Relaxed point defects in ZnAlSbTe (R3m)

Each is one defect in a periodic cell, named by the atoms that it adds and removes. Nearby atoms may have rearranged, and its site needn't be the most stable one. Unless it was free, the lattice is the bulk crystal's, which may come from another functional.

One interstitial Sb atom (Al12Sb13Te12Zn12, charge -1), loosely relaxed in r2SCAN+rVV10:
49
Lattice="-8.6601 2.5 -7.0658 -2.165 -8.7499 -7.0658 -10.8251 1.25 7.0658" pbc="T T T"
Sb -10.85 -6.221 -11.411
Al -10.765 -3.673 -10.672
Te -8.618 -7.37 -8.099
Te -6.324 -3.602 -8.107
Te -4.497 -7.436 -7.978
Te -10.756 -3.857 -8.017
Te -14.829 -3.702 -8.026
Te -8.912 -0.316 -7.882
Zn -8.424 -4.864 -7.225
Zn -17.078 -4.812 -7.109
Zn -12.849 -5.095 -7.012
Zn -11.073 -1.477 -6.98
Zn -9.274 2.221 -6.807
Sb -8.512 -4.936 -4.661
Sb -17.24 -4.926 -4.512
Sb -4.266 -4.93 -4.464
Sb -15.075 -1.184 -4.496
Sb -6.434 -1.197 -4.498
Sb -12.95 2.55 -4.453
Sb -12.905 -4.996 -4.413
Sb -10.805 -1.25 -4.406
Sb -19.441 -1.089 -4.396
Al -17.258 -2.413 -3.686
Al -6.422 1.313 -3.691
Al -15.108 -6.201 -3.568
Al -10.648 -6.156 -3.631
Al -6.417 -6.185 -3.612
Al -12.965 -2.495 -3.566
Al -8.582 -2.487 -3.642
Al -4.272 -2.434 -3.591
Al -15.111 1.313 -3.593
Al -10.831 1.26 -3.523
Te -11.62 -7.605 -1.258
Sb -9.908 -5.5 -1.166
Te -8.522 -2.328 -0.975
Te -12.998 -2.453 -0.914
Te -4.32 -2.443 -0.934
Te -10.851 1.198 -0.887
Te -15.085 1.374 -0.924
Zn -8.552 0.127 -0.075
Zn -15.127 -3.708 0.013
Zn -6.445 -3.708 -0.03
Zn -13.042 0.024 0.043
Zn -4.444 0.043 0.014
Zn -17.3 0.132 -0.032
Zn -10.802 -3.476 0.095
Sb -8.565 0.073 2.502
Sb -12.923 0.048 2.649
Al -10.719 -1.082 3.622

One interstitial Sb atom (Al12Sb13Te12Zn12, charge -3), relaxed in r2SCAN+rVV10:
49
Lattice="-8.6601 2.5 -7.0658 -2.165 -8.7499 -7.0658 -10.8251 1.25 7.0658" pbc="T T T"
Sb -10.752 -6.204 -11.613
Al -10.839 -3.724 -10.657
Te -4.148 -7.286 -8.032
Te -15.243 -3.94 -8.039
Te -10.826 -3.739 -7.993
Te -6.563 -3.784 -7.898
Zn -17.391 -5.168 -7.088
Zn -8.711 -5.089 -7.057
Zn -12.97 -4.99 -7.108
Zn -11.429 -1.296 -7.029
Zn -15.835 -1.609 -6.862
Sb -12.978 2.448 -4.661
Sb -17.326 -5.014 -4.466
Sb -12.977 -4.993 -4.505
Sb -8.648 -5.03 -4.463
Sb -10.833 -1.259 -4.502
Sb -4.338 -4.933 -4.409
Sb -19.549 -1.095 -4.367
Sb -15.312 -1.352 -4.345
Sb -6.352 -1.342 -4.29
Al -15.208 1.251 -3.756
Al -10.771 1.288 -3.773
Al -15.122 -6.315 -3.667
Al -6.468 -6.319 -3.655
Al -10.812 -6.247 -3.61
Al -13.01 -2.497 -3.622
Al -8.644 -2.514 -3.621
Al -6.484 1.213 -3.605
Al -17.479 -2.525 -3.476
Al -4.128 -2.466 -3.341
Sb -2.201 -1.976 -1.642
Te -14.96 1.184 -1.117
Te -10.544 1.35 -1.143
Te -10.726 -6.129 -0.951
Te -8.916 -2.469 -0.956
Te -13.04 -2.401 -0.98
Te -6.296 1.173 -0.95
Te -18.659 1.337 -0.859
Te -5.181 -2.864 -0.675
Zn -12.688 0.183 -0.377
Zn -4.026 -0.38 -0.254
Zn -12.839 -7.488 -0.089
Zn -15.136 -3.641 0.042
Zn -8.498 0.016 -0.03
Zn -11.004 -3.686 0.093
Zn -16.875 -0.11 0.22
Sb -12.999 0.092 2.131
Sb -8.757 0.012 2.556
Al -11.031 -1.036 3.635

One interstitial Sb atom (Al12Sb13Te12Zn12, charge +2, atomic moments summing to 0.5 μB), relaxed in r2SCAN+rVV10:
49
Lattice="-8.6601 2.5 -7.0658 -2.165 -8.7499 -7.0658 -10.8251 1.25 7.0658" pbc="T T T"
Sb -10.87 -6.233 -11.378
Al -10.819 -3.652 -10.673
Te -8.882 -0.316 -8.063
Te -4.456 -7.454 -8.002
Te -10.798 -3.9 -8.029
Te -6.465 -3.762 -7.996
Te -14.921 -3.686 -8.004
Zn -11.066 -1.481 -7.067
Zn -6.514 -1.295 -7.072
Zn -12.917 -5.112 -7.04
Zn -8.6 -4.986 -7.035
Zn -16.944 -4.939 -7.037
Zn -9.414 2.061 -6.99
Sb -4.337 -4.969 -4.464
Sb -19.447 -1.253 -4.458
Sb -10.845 -1.324 -4.488
Sb -15.129 -1.232 -4.457
Sb -17.22 -4.973 -4.399
Sb -12.958 -5.021 -4.442
Sb -8.614 -4.974 -4.444
Sb -6.506 -1.219 -4.446
Sb -12.997 2.523 -4.445
Al -15.077 -6.308 -3.589
Al -10.782 -6.25 -3.626
Al -6.462 -6.237 -3.579
Al -17.274 -2.456 -3.58
Al -13.002 -2.525 -3.588
Al -8.661 -2.484 -3.58
Al -4.33 -2.479 -3.592
Al -10.927 1.144 -3.606
Al -15.149 1.261 -3.599
Al -6.427 1.263 -3.484
Te -10.413 -5.982 -0.987
Te -10.844 1.196 -0.955
Te -12.991 -2.515 -0.939
Te -4.36 -2.477 -0.938
Te -8.609 -2.426 -0.933
Te -15.136 1.278 -0.937
Te -6.52 1.265 -0.853
Zn -15.125 -3.71 0.027
Zn -6.498 -3.709 0.017
Zn -10.785 -3.555 0.043
Zn -12.999 -0.033 -0.014
Zn -8.688 0.027 0.046
Zn -4.402 -0.019 0.033
Sb -17.637 3.044 0.585
Sb -12.999 -0.019 2.579
Sb -8.67 -0.004 2.652
Al -10.849 -1.256 3.435

One interstitial Sb atom (Al12Sb13Te12Zn12, charge -2, atomic moments summing to 0.5 μB), relaxed in r2SCAN+rVV10:
49
Lattice="-8.6601 2.5 -7.0658 -2.165 -8.7499 -7.0658 -10.8251 1.25 7.0658" pbc="T T T"
Sb -10.771 -6.228 -11.611
Al -10.858 -3.747 -10.664
Te -4.199 -7.276 -8.04
Te -15.23 -3.94 -8.047
Te -10.848 -3.838 -8.005
Te -6.591 -3.775 -7.938
Zn -17.403 -5.12 -7.108
Zn -12.997 -5.054 -7.104
Zn -8.702 -5.126 -7.071
Zn -4.358 -4.874 -7.012
Zn -15.78 -1.621 -6.897
Zn -11.463 -1.483 -6.946
Sb -12.965 2.465 -4.625
Sb -17.34 -4.992 -4.497
Sb -12.973 -4.977 -4.503
Sb -8.651 -5.038 -4.479
Sb -10.84 -1.29 -4.454
Sb -4.337 -4.922 -4.406
Sb -15.279 -1.325 -4.373
Sb -19.555 -1.141 -4.388
Sb -6.352 -1.341 -4.326
Al -10.785 1.266 -3.753
Al -6.468 -6.297 -3.655
Al -15.133 -6.228 -3.654
Al -15.192 1.266 -3.748
Al -10.817 -6.255 -3.624
Al -13.017 -2.497 -3.578
Al -8.631 -2.53 -3.627
Al -6.481 1.213 -3.624
Al -17.45 -2.51 -3.518
Al -4.093 -2.464 -3.328
Sb -2.12 -2.136 -1.456
Te -15.021 1.205 -1.085
Te -10.606 1.288 -1.115
Te -10.723 -6.072 -0.967
Te -8.865 -2.477 -0.961
Te -6.273 1.16 -0.979
Te -18.641 1.532 -1.007
Te -13.069 -2.401 -0.937
Te -5.106 -2.811 -0.716
Zn -12.771 0.173 -0.273
Zn -3.944 -0.362 -0.182
Zn -12.863 -7.342 -0.073
Zn -8.475 0.022 -0.089
Zn -10.982 -3.642 0.072
Zn -17.009 -0.124 0.167
Sb -12.992 0.127 2.267
Sb -8.717 0.017 2.489
Al -10.962 -1.092 3.526

One interstitial Al atom (Al13Sb12Te12Zn12, charge +3), relaxed in r2SCAN+rVV10:
49
Lattice="-8.6601 2.5 -7.0658 -2.165 -8.7499 -7.0658 -10.8251 1.25 7.0658" pbc="T T T"
Sb -10.847 -6.256 -11.587
Al -10.644 -3.819 -10.627
Te -4.308 -7.511 -8.001
Te -6.49 -3.757 -8.047
Te -15.145 -3.738 -7.981
Te -10.847 -3.721 -8.003
Te -8.657 0.02 -7.996
Zn -8.735 -5.039 -7.151
Zn -17.309 -5.008 -7.101
Zn -12.999 -5.019 -7.089
Zn -10.814 -1.226 -7.078
Al -6.453 -3.719 -5.329
Sb -17.258 -5.004 -4.491
Sb -12.972 -4.961 -4.492
Sb -8.654 -4.997 -4.472
Sb -19.459 -1.191 -4.496
Sb -15.09 -1.213 -4.476
Sb -10.831 -1.225 -4.484
Sb -12.973 2.48 -4.485
Sb -4.266 -5.026 -4.442
Sb -6.484 -1.177 -4.442
Al -17.274 -2.47 -3.8
Al -10.932 -6.311 -3.564
Al -15.1 -6.241 -3.586
Al -12.964 -2.49 -3.581
Al -15.133 1.266 -3.578
Al -10.821 1.252 -3.568
Al -6.47 1.449 -3.561
Al -6.467 -6.323 -3.54
Al -4.244 -2.451 -3.539
Al -8.706 -2.439 -3.541
Te -10.784 -6.225 -0.943
Te -12.973 -2.47 -0.93
Te -8.64 -2.499 -0.918
Te -4.321 -2.496 -0.919
Te -15.122 1.249 -0.925
Te -6.477 1.22 -0.937
Te -10.807 1.255 -0.93
Zn -12.945 -7.475 -0.061
Zn -15.07 -3.79 -0.07
Zn -17.311 0.078 -0.073
Zn -10.826 -3.73 -0.041
Zn -6.483 -3.747 -0.01
Zn -12.963 0.015 -0.009
Zn -8.673 -0.002 -0.023
Zn -4.3 -0.001 -0.014
Sb -12.946 0.024 2.585
Sb -8.616 -0.004 2.575
Al -10.788 -1.206 3.483

Zn in place of one Te atom (Al12Sb12Te11Zn13, charge -2), loosely relaxed in r2SCAN+rVV10:
48
Lattice="-8.6601 2.5 -7.0658 -2.165 -8.7499 -7.0658 -10.8251 1.25 7.0658" pbc="T T T"
Sb -10.752 -6.213 -11.335
Al -10.803 -3.683 -10.548
Te -6.51 -3.761 -8.097
Te -15.427 -3.819 -8.014
Te -4.099 -7.559 -7.913
Te -10.894 -3.674 -7.919
Te -8.594 0.224 -7.918
Zn -8.679 -5.017 -7.224
Zn -4.393 -5.051 -7.102
Zn -13.185 -4.93 -7.11
Zn -6.564 -1.279 -7.111
Zn -10.734 -1.131 -7.08
Zn -18.068 -5.251 -6.996
Zn -20.585 -4.372 -6.582
Sb -8.584 -4.955 -4.645
Sb -12.983 -4.996 -4.514
Sb -4.323 -5.008 -4.461
Sb -19.512 -1.191 -4.454
Sb -15.155 -1.248 -4.536
Sb -10.808 -1.236 -4.46
Sb -6.496 -1.241 -4.468
Sb -12.967 2.506 -4.454
Sb -17.276 -5.057 -4.445
Al -10.718 -6.183 -3.721
Al -17.336 -2.51 -3.688
Al -6.514 -6.228 -3.586
Al -12.998 -2.5 -3.618
Al -8.647 -2.525 -3.589
Al -4.314 -2.491 -3.612
Al -15.16 1.247 -3.62
Al -10.812 1.254 -3.578
Al -15.097 -6.242 -3.496
Al -6.423 1.231 -3.478
Zn -10.599 -6.143 -1.36
Te -8.85 -2.705 -0.953
Te -13.074 -2.459 -0.945
Te -4.339 -2.506 -0.946
Te -15.157 1.156 -0.949
Te -10.801 1.263 -0.92
Te -6.46 1.142 -0.847
Zn -6.575 -3.799 -0.092
Zn -8.698 -0.209 -0.041
Zn -12.977 0.01 0.009
Zn -4.178 0.016 -0.005
Zn -11.42 -4.288 0.056
Sb -12.957 0.015 2.625
Sb -8.654 0.009 2.553
Al -10.786 -1.213 3.565

Zn in place of one Te atom (Al12Sb12Te11Zn13, charge -4), loosely relaxed in r2SCAN+rVV10:
48
Lattice="-8.6601 2.5 -7.0658 -2.165 -8.7499 -7.0658 -10.8251 1.25 7.0658" pbc="T T T"
Sb -10.869 -6.276 -11.474
Al -10.745 -3.758 -10.649
Te -10.814 -3.817 -7.986
Te -15.163 -3.703 -8.011
Te -6.329 -3.651 -7.959
Te -8.727 -0.006 -7.952
Te -4.36 -7.552 -7.949
Zn -13.079 -5.04 -7.122
Zn -8.527 -4.92 -7.116
Zn -17.779 -4.385 -7.103
Zn -21.469 -4.9 -7.033
Zn -10.804 -1.325 -7.047
Zn -15.11 -1.219 -7.045
Sb -17.279 -4.956 -4.471
Sb -12.992 -5.04 -4.535
Sb -8.642 -4.993 -4.531
Sb -4.275 -5.003 -4.455
Sb -19.43 -1.241 -4.484
Sb -6.469 -1.202 -4.456
Sb -10.828 -1.278 -4.422
Sb -15.093 -1.214 -4.4
Sb -13.019 2.513 -4.424
Al -15.158 -6.263 -3.571
Al -6.479 -6.201 -3.59
Al -8.61 -2.513 -3.594
Al -4.295 -2.481 -3.59
Al -6.461 1.322 -3.58
Al -10.802 -6.236 -3.513
Al -12.971 -2.59 -3.507
Al -17.28 -2.473 -3.545
Al -10.852 1.237 -3.522
Al -15.226 1.314 -3.51
Zn -11.118 -6.459 -1.211
Te -8.629 -2.535 -0.951
Te -12.725 -2.75 -0.868
Te -4.287 -2.475 -0.911
Te -10.969 1.166 -0.885
Te -6.548 1.293 -0.918
Te -15.234 1.592 -0.869
Zn -13.338 -0.209 -0.194
Zn -10.515 -4.488 -0.062
Zn -8.741 -0.064 -0.054
Zn -15.003 -3.788 -0.026
Zn -4.381 0.057 0.016
Zn -17.284 0.153 -0.028
Sb -12.998 -0.005 2.521
Sb -8.701 0.016 2.531
Al -10.84 -1.254 3.493

Zn in place of one Te atom (Al12Sb12Te11Zn13, charge -1, atomic moments summing to 0.5 μB), relaxed in r2SCAN+rVV10:
48
Lattice="-8.6601 2.5 -7.0658 -2.165 -8.7499 -7.0658 -10.8251 1.25 7.0658" pbc="T T T"
Sb -10.733 -6.202 -11.403
Al -10.815 -3.691 -10.569
Te -15.388 -3.826 -7.98
Te -6.557 -3.795 -8.05
Te -4.113 -7.557 -7.926
Te -10.89 -3.683 -7.925
Te -8.595 0.23 -7.919
Zn -8.728 -5.049 -7.162
Zn -17.941 -5.224 -7.087
Zn -4.411 -5.061 -7.095
Zn -13.137 -4.951 -7.095
Zn -6.592 -1.297 -7.104
Zn -10.737 -1.134 -7.086
Zn -20.571 -4.321 -6.667
Sb -17.307 -5.053 -4.476
Sb -13.006 -4.988 -4.472
Sb -8.602 -4.973 -4.545
Sb -4.337 -5.007 -4.457
Sb -15.175 -1.265 -4.512
Sb -6.506 -1.262 -4.464
Sb -19.52 -1.207 -4.466
Sb -10.815 -1.24 -4.466
Sb -12.976 2.499 -4.465
Al -10.777 -6.237 -3.783
Al -17.361 -2.526 -3.658
Al -6.496 -6.257 -3.558
Al -13.002 -2.482 -3.6
Al -8.665 -2.507 -3.561
Al -4.32 -2.496 -3.603
Al -15.143 1.224 -3.597
Al -10.802 1.261 -3.627
Al -15.136 -6.251 -3.506
Al -6.437 1.217 -3.508
Zn -10.467 -6.041 -1.347
Te -8.846 -2.686 -0.919
Te -4.343 -2.511 -0.936
Te -13.103 -2.443 -0.939
Te -15.161 1.122 -0.934
Te -6.472 1.147 -0.862
Te -10.784 1.274 -0.949
Zn -6.57 -3.796 -0.064
Zn -11.337 -4.168 -0.007
Zn -8.699 -0.167 -0.04
Zn -12.951 0.018 0.011
Zn -4.189 0.013 -0.018
Sb -12.962 0.01 2.622
Sb -8.652 -0.034 2.58
Al -10.81 -1.232 3.57

Zn in place of one Te atom (Al12Sb12Te11Zn13, charge -3, atomic moments summing to 0.5 μB), loosely relaxed in r2SCAN+rVV10:
48
Lattice="-8.6601 2.5 -7.0658 -2.165 -8.7499 -7.0658 -10.8251 1.25 7.0658" pbc="T T T"
Sb -10.801 -6.238 -11.438
Al -10.813 -3.737 -10.574
Te -6.463 -3.73 -8.07
Te -15.328 -3.817 -8.017
Te -4.151 -7.579 -7.914
Te -10.86 -3.719 -7.937
Te -8.636 0.19 -7.914
Zn -8.62 -4.98 -7.186
Zn -4.35 -5.061 -7.115
Zn -13.133 -4.943 -7.107
Zn -10.754 -1.178 -7.085
Zn -6.552 -1.236 -7.109
Zn -17.99 -5.083 -6.983
Zn -20.653 -4.427 -6.783
Sb -8.634 -4.986 -4.613
Sb -13.007 -5.014 -4.511
Sb -4.325 -5.015 -4.471
Sb -15.152 -1.252 -4.515
Sb -10.827 -1.251 -4.458
Sb -6.504 -1.241 -4.467
Sb -12.992 2.497 -4.458
Sb -17.296 -5.05 -4.416
Sb -19.518 -1.209 -4.427
Al -17.335 -2.507 -3.659
Al -10.784 -6.228 -3.648
Al -6.52 -6.229 -3.593
Al -13.002 -2.526 -3.593
Al -8.654 -2.535 -3.593
Al -4.326 -2.5 -3.608
Al -15.185 1.25 -3.596
Al -10.823 1.251 -3.571
Al -15.13 -6.25 -3.491
Al -6.475 1.252 -3.507
Zn -10.469 -6.059 -1.333
Te -8.801 -2.622 -0.952
Te -13.012 -2.503 -0.925
Te -4.348 -2.512 -0.94
Te -15.165 1.231 -0.927
Te -10.838 1.245 -0.909
Te -6.484 1.199 -0.869
Zn -6.578 -3.802 -0.082
Zn -8.687 -0.155 -0.047
Zn -13.034 -0.028 -0.007
Zn -4.23 0.025 -0.02
Zn -11.234 -4.299 0.068
Sb -8.682 -0.009 2.55
Sb -12.975 0.005 2.622
Al -10.809 -1.235 3.573

Zn in place of one Sb atom (Al12Sb11Te12Zn13, charge +3), relaxed in r2SCAN+rVV10:
48
Lattice="-8.6601 2.5 -7.0658 -2.165 -8.7499 -7.0658 -10.8251 1.25 7.0658" pbc="T T T"
Al -10.823 -3.205 -10.478
Te -10.833 -3.809 -7.971
Te -6.474 -3.751 -7.96
Te -15.168 -3.734 -7.978
Te -8.659 -0.063 -7.978
Te -4.358 -7.471 -7.943
Zn -17.308 -5.01 -7.089
Zn -13.058 -5 -7.05
Zn -8.621 -4.995 -7.051
Zn -10.891 -1.264 -7.112
Zn -8.679 1.275 -4.901
Sb -8.67 -5.035 -4.454
Sb -4.392 -4.961 -4.483
Sb -17.319 -4.924 -4.485
Sb -19.406 -1.255 -4.484
Sb -10.787 -1.314 -4.505
Sb -6.518 -1.284 -4.493
Sb -15.139 -1.222 -4.466
Sb -12.982 2.554 -4.505
Sb -12.995 -4.959 -4.449
Al -15.163 -6.22 -3.566
Al -10.854 -6.248 -3.585
Al -8.642 -2.56 -3.559
Al -13.023 -2.479 -3.559
Al -4.298 -2.457 -3.589
Al -15.134 1.26 -3.579
Al -6.508 -6.237 -3.543
Al -17.268 -2.471 -3.523
Al -11.019 1.122 -3.548
Al -6.291 1.143 -3.535
Te -10.82 -6.242 -0.891
Te -12.967 -2.456 -0.919
Te -8.659 -2.513 -0.92
Te -4.354 -2.481 -0.944
Te -15.127 1.269 -0.929
Te -10.781 1.27 -0.944
Te -6.562 1.273 -0.942
Zn -6.505 -3.75 0.001
Zn -15.103 -3.704 -0.018
Zn -10.842 -3.723 -0.032
Zn -17.255 -0.002 -0.03
Zn -12.976 0.035 -0.008
Zn -8.681 -0.046 0.017
Zn -4.378 0.001 -0.039
Sb -12.972 0.047 2.604
Sb -8.632 0.014 2.615
Al -10.81 -1.213 3.432
Zn -10.834 1.232 6.724

Al in place of one Te atom (Al13Sb12Te11Zn12, charge +3), relaxed in r2SCAN+rVV10:
48
Lattice="-8.6601 2.5 -7.0658 -2.165 -8.7499 -7.0658 -10.8251 1.25 7.0658" pbc="T T T"
Sb -10.762 -6.23 -11.489
Al -10.852 -3.747 -10.629
Te -4.312 -7.486 -8.035
Te -15.133 -3.725 -7.996
Te -10.785 -3.739 -7.972
Te -6.515 -3.749 -7.988
Te -8.603 -0.006 -8.009
Zn -12.948 -5.011 -7.204
Zn -10.799 -1.238 -7.068
Zn -8.66 -5.023 -7.049
Zn -4.404 -4.985 -7.02
Zn -6.483 -1.274 -7.031
Zn -15.116 -1.237 -7.043
Zn -8.81 2.365 -6.966
Zn -16.895 -5.286 -6.905
Sb -13.024 -4.974 -4.491
Sb -6.471 -1.27 -4.45
Sb -15.155 -1.233 -4.46
Sb -10.783 -1.232 -4.476
Sb -12.927 2.508 -4.453
Sb -17.348 -4.981 -4.419
Sb -8.635 -4.977 -4.419
Sb -4.333 -5.004 -4.442
Sb -19.492 -1.303 -4.406
Al -10.811 -6.258 -3.811
Al -15.188 -6.297 -3.657
Al -12.963 -2.433 -3.661
Al -6.482 -6.264 -3.595
Al -17.284 -2.485 -3.572
Al -8.647 -2.473 -3.594
Al -4.321 -2.512 -3.595
Al -6.476 1.2 -3.579
Al -15.074 1.261 -3.606
Al -10.773 1.251 -3.609
Al -12.311 -5.433 -1.544
Te -13.007 -2.561 -0.978
Te -15.129 1.162 -0.96
Te -8.61 -2.51 -0.936
Te -4.294 -2.521 -0.943
Te -10.753 1.23 -0.933
Te -6.464 1.248 -0.918
Zn -4.423 -0.098 0.043
Zn -8.61 -0.009 0.026
Zn -12.924 0.068 0.024
Zn -10.774 -3.457 0.133
Sb -12.966 -0.056 2.601
Sb -8.63 -0.045 2.656
Al -10.807 -1.274 3.474

Al in place of one Zn atom (Al26Sb25Te25Zn24, charge +1), relaxed in r2SCAN+rVV10:
100
Lattice="-10.8251 -6.2499 7.0658 0 12.4998 7.0658 -10.8251 6.2499 -7.0658" pbc="T T T"
Sb -10.825 6.248 -4.432
Al -13.021 4.98 -3.595
Al -8.626 4.982 -3.594
Al -10.823 8.787 -3.594
Te -10.825 1.243 -0.936
Te -19.479 1.255 -0.939
Te -15.162 1.256 -0.943
Te -6.486 1.257 -0.941
Te -2.163 1.252 -0.937
Te -17.324 4.991 -0.943
Te -12.981 5.008 -0.943
Te -8.673 5.008 -0.941
Te -4.332 4.991 -0.941
Te -10.827 8.739 -0.943
Te -15.162 8.753 -0.936
Te -6.489 8.755 -0.937
Te -12.981 12.507 -0.943
Te -8.668 12.504 -0.943
Te -10.823 16.248 -0.938
Zn -10.83 3.741 -0.001
Zn -15.152 3.755 -0.007
Zn -6.505 3.755 -0.003
Zn -13 7.504 -0.001
Zn -8.655 7.506 -0.001
Zn -10.827 11.242 -0.005
Sb -17.308 0.004 2.612
Sb -12.985 0.007 2.594
Sb -8.658 0.007 2.595
Sb -4.333 0.009 2.613
Sb -19.474 3.754 2.613
Sb -15.145 3.752 2.595
Sb -10.823 3.753 2.601
Sb -6.499 3.754 2.599
Sb -2.171 3.754 2.613
Sb -17.309 7.498 2.595
Sb -12.984 7.497 2.601
Sb -8.66 7.498 2.601
Sb -4.334 7.499 2.595
Sb -15.145 11.245 2.595
Sb -10.82 11.241 2.597
Sb -6.496 11.246 2.595
Sb -12.982 14.989 2.611
Sb -8.658 14.991 2.611
Al -15.136 -1.249 3.467
Al -10.822 -1.234 3.458
Al -6.505 -1.247 3.466
Al -17.303 2.508 3.472
Al -12.984 2.503 3.462
Al -8.662 2.504 3.462
Al -4.342 2.51 3.474
Al -15.147 6.25 3.462
Al -10.822 6.25 3.464
Al -19.473 6.263 3.466
Al -6.497 6.252 3.463
Al -2.171 6.263 3.466
Al -17.303 9.993 3.46
Al -12.985 9.994 3.462
Al -8.657 9.995 3.463
Al -4.338 9.994 3.457
Al -15.156 13.737 3.466
Al -10.821 13.732 3.474
Al -6.485 13.737 3.467
Te -10.827 -1.24 6.123
Te -12.991 2.502 6.122
Te -8.66 2.502 6.122
Te -15.153 6.248 6.122
Te -10.823 6.25 6.126
Te -6.494 6.251 6.122
Te -17.307 9.993 6.124
Te -12.986 9.999 6.121
Te -8.66 10.001 6.123
Te -4.337 9.998 6.121
Zn -12.988 5 7.049
Zn -8.659 5 7.049
Zn -10.824 8.748 7.049
Zn -12.985 -2.457 7.083
Zn -8.675 -2.459 7.084
Zn -15.153 1.249 7.057
Zn -6.502 1.247 7.057
Zn -10.827 1.265 7.063
Zn -17.32 5.005 7.057
Zn -4.331 5.004 7.057
Zn -19.442 8.735 7.083
Zn -15.138 8.739 7.065
Zn -6.508 8.743 7.063
Zn -2.207 8.74 7.082
Zn -17.284 12.468 7.083
Zn -12.995 12.496 7.057
Zn -8.658 12.498 7.057
Zn -4.365 12.472 7.084
Sb -10.821 1.247 9.675
Sb -12.995 4.992 9.661
Sb -8.643 4.994 9.661
Sb -15.151 8.75 9.677
Sb -10.819 8.764 9.661
Sb -6.487 8.752 9.675
Al -10.819 3.761 10.492
Al -12.973 7.494 10.493
Al -8.664 7.495 10.491
Al -10.82 6.251 14.113

Te in place of one Sb atom (Al25Sb24Te26Zn25, charge +1), relaxed in r2SCAN+rVV10:
100
Lattice="-10.8251 -6.2499 7.0658 0 12.4998 7.0658 -10.8251 6.2499 -7.0658" pbc="T T T"
Te -10.826 6.249 -4.46
Al -13.059 4.956 -3.573
Al -8.588 4.956 -3.572
Al -10.824 8.833 -3.573
Te -10.827 1.237 -0.933
Te -19.469 1.261 -0.923
Te -15.146 1.252 -0.936
Te -6.505 1.252 -0.938
Te -2.181 1.259 -0.925
Te -17.313 5.007 -0.937
Te -12.979 5.007 -0.932
Te -8.677 5.006 -0.932
Te -4.341 5.005 -0.937
Te -10.827 8.733 -0.933
Te -15.167 8.754 -0.934
Te -6.488 8.754 -0.933
Te -12.993 12.49 -0.937
Te -8.661 12.488 -0.937
Te -10.826 16.232 -0.923
Zn -15.159 3.747 -0.001
Zn -10.83 3.727 0.011
Zn -6.499 3.747 0.001
Zn -13.011 7.507 0.01
Zn -8.647 7.507 0.012
Zn -10.829 11.247 0.001
Sb -17.312 0.013 2.59
Sb -12.988 0.002 2.606
Sb -8.656 0.004 2.604
Sb -4.333 0.015 2.593
Sb -19.467 3.749 2.59
Sb -2.18 3.748 2.592
Sb -15.146 3.754 2.602
Sb -10.828 3.75 2.611
Sb -6.507 3.756 2.604
Sb -17.316 7.497 2.604
Sb -12.989 7.494 2.61
Sb -8.665 7.495 2.612
Sb -4.333 7.496 2.604
Sb -15.149 11.248 2.603
Sb -10.826 11.232 2.603
Sb -6.498 11.246 2.605
Sb -12.977 14.983 2.592
Sb -8.67 14.984 2.592
Al -15.147 -1.257 3.47
Al -6.499 -1.255 3.471
Al -10.822 -1.248 3.468
Al -17.304 2.507 3.481
Al -12.989 2.498 3.475
Al -8.665 2.499 3.474
Al -4.348 2.511 3.48
Al -10.827 6.247 3.478
Al -19.486 6.259 3.471
Al -15.155 6.251 3.474
Al -6.497 6.253 3.475
Al -2.162 6.26 3.47
Al -17.317 10 3.469
Al -12.994 9.993 3.474
Al -8.657 9.994 3.475
Al -4.329 9.999 3.467
Al -15.161 13.746 3.472
Al -10.824 13.724 3.48
Al -6.485 13.745 3.47
Te -10.828 -1.234 6.13
Te -12.993 2.504 6.131
Te -8.662 2.506 6.131
Te -15.153 6.245 6.131
Te -10.827 6.249 6.133
Te -6.502 6.247 6.131
Te -17.308 9.99 6.13
Te -12.986 9.995 6.131
Te -8.666 9.996 6.131
Te -4.344 9.993 6.128
Zn -17.304 12.487 7.05
Zn -12.994 -2.48 7.05
Zn -8.663 -2.478 7.05
Zn -15.152 1.253 7.067
Zn -10.828 1.263 7.067
Zn -6.506 1.253 7.067
Zn -17.316 5.001 7.067
Zn -12.99 5 7.068
Zn -8.667 5.001 7.069
Zn -4.34 5.002 7.066
Zn -19.469 8.737 7.05
Zn -15.145 8.74 7.067
Zn -10.827 8.744 7.069
Zn -6.509 8.742 7.068
Zn -2.185 8.738 7.05
Zn -12.993 12.488 7.068
Zn -8.663 12.49 7.067
Zn -4.35 12.489 7.051
Sb -10.824 1.255 9.674
Sb -12.991 4.997 9.674
Sb -8.653 4.999 9.675
Sb -15.151 8.747 9.674
Sb -6.493 8.749 9.674
Sb -10.821 8.754 9.675
Al -10.821 3.759 10.531
Al -12.98 7.497 10.529
Al -8.662 7.498 10.531
Zn -10.826 6.25 14.003
